Relaxed surfaces of Y4ZrIr2 (C2/c)

Miller indices refer to the conventional cell with roughly a = 15.3 Å, b = 6.2 Å, c = 7.1 Å, beta = 97.0°. A slab's termination, or an adsorbate's site, needn't be the most stable one. Unless it was free, the lattice is the bulk crystal's, which may come from another functional.

A (111) slab (12 Ir, 24 Y and 6 Zr atoms), relaxed in r2SCAN:
42
Lattice="8.5963 0 0 -1.7929 9.3237 0 0 0 27.7904" pbc="T T F"
Y 4.888 3.855 7.727
Y 1.298 1.699 7.773
Zr 5.151 7.255 8.305
Ir 8.012 0.321 9.096
Y 4.779 0.367 9.068
Ir 6.722 5.462 9.292
Y -0.246 7.798 9.343
Y 1.43 4.754 9.375
Ir 3.398 2.722 9.667
Ir 3.021 7.061 9.82
Y 7.042 2.793 10.139
Zr 4.536 5.061 10.761
Y 1.405 1.408 11.199
Y 5.352 8.402 11.364
Y -0.878 5.672 12.071
Y 1.934 7.959 12.247
Zr 4.491 2.008 12.429
Y 2.199 4.335 13.18
Ir 5.446 4.407 13.189
Y 7.644 2.491 13.71
Ir 6.048 0.151 13.792
Ir 2.354 1.642 13.998
Y -1.034 8.627 14.081
Ir 1.163 6.711 14.601
Y 4.411 6.782 14.61
Zr 2.119 9.109 15.361
Y 4.675 3.159 15.543
Y 7.488 5.445 15.719
Y 1.258 2.715 16.426
Y 6.997 0.385 16.591
Zr 2.073 6.056 17.03
Y -0.432 8.324 17.651
Ir 3.589 4.056 17.97
Ir 3.212 8.395 18.123
Y 6.856 3.319 18.447
Y 5.18 6.363 18.416
Ir -0.113 5.655 18.498
Y 3.624 1.426 18.722
Ir 0.39 1.473 18.694
Zr 1.458 3.862 19.486
Y 7.105 0.095 20.017
Y 1.722 7.262 20.064
